Relaxed structures from a DFT study of the aqueous cleavage of the Si-H bond of Si(GeH3)(SiH3)2-H (a cluster model of SiGe) by water; 3 further explicit waters

They can include metastable forms and fragments. Learned potentials proposed many of the starting structures.

The reactants' complex (1 Ge, 18 H, 4 O and 3 Si atoms, singlet), relaxed in B3LYP-D4 in a continuum of water:
26
pbc="F F F"
Si 3.562 0.405 -0.101
Si 1.234 0.481 0.166
Si 0.706 0.944 2.403
Ge 0.332 2.188 -1.251
H 0.658 -0.833 -0.223
O -1.073 -3.001 -1.007
O -1.674 -1.932 1.457
O -2.75 0.264 0.216
O -1.989 -0.712 -2.243
H 4.169 -0.662 0.74
H 4.155 1.709 0.301
H 3.927 0.145 -1.519
H 1.124 -0.167 3.298
H -0.753 1.169 2.574
H 1.419 2.178 2.83
H 1.278 3.406 -1.292
H -1.044 2.67 -0.745
H 0.158 1.662 -2.692
H -0.109 -3.083 -1.059
H -1.251 -2.697 -0.082
H -2.087 -1.103 1.106
H -2.385 -2.388 1.933
H -2.291 1.099 0.393
H -2.48 0.015 -0.704
H -1.246 -0.213 -2.614
H -1.591 -1.544 -1.885

The products' complex (1 Ge, 18 H, 4 O and 3 Si atoms, singlet), relaxed in B3LYP-D4 in a continuum of water:
26
pbc="F F F"
Si 2.335 -1.915 -0.798
Si 0.826 -0.122 -0.672
Si 1.665 1.74 -1.842
Ge -1.266 -0.77 -1.659
H 1.431 3.813 1.321
O -0.604 -1.887 2.341
O -2.985 -0.606 1.784
O 0.621 0.208 0.959
O -1.513 1.694 1.545
H 1.793 -3.104 -0.086
H 3.647 -1.562 -0.191
H 2.554 -2.275 -2.224
H 0.706 2.877 -1.798
H 1.876 1.36 -3.265
H 2.962 2.201 -1.279
H -1.078 -1.093 -3.158
H -1.845 -2.024 -0.969
H -2.311 0.36 -1.543
H -0.058 -1.205 1.889
H -0.44 -2.704 1.847
H -2.192 -1.167 1.969
H -3.291 -0.891 0.909
H 1.239 3.077 1.352
H -0.121 0.84 1.185
H -1.804 2.218 0.783
H -2.147 0.935 1.599

An intermediate (1 Ge, 18 H, 4 O and 3 Si atoms, singlet), relaxed in B3LYP-D4 in a continuum of water:
26
pbc="F F F"
Si 1.785 0.061 0.436
Si -0.25 -1.078 0.484
Si -0.729 -2.335 -1.424
Ge 1.487 -3.303 0.983
H -0.789 -1.563 1.782
O -1.348 0.331 0.29
O -0.864 2.607 1.643
O -0.279 3.813 -0.47
O -0.849 1.835 -1.878
H 1.671 1.524 0.15
H 2.65 -0.518 -0.627
H 2.507 -0.058 1.732
H -1.787 -1.726 -2.289
H 0.492 -2.458 -2.268
H -1.196 -3.711 -1.097
H 0.692 -4.629 1.343
H 2.379 -3.207 2.293
H 2.571 -3.933 0.01
H -1.111 1.217 -1.138
H -2.293 0.116 0.348
H -1.103 1.728 1.236
H -1.672 2.936 2.068
H -0.505 3.391 0.472
H 0.681 3.978 -0.502
H -1.641 1.954 -2.425
H -0.499 3.03 -1.152
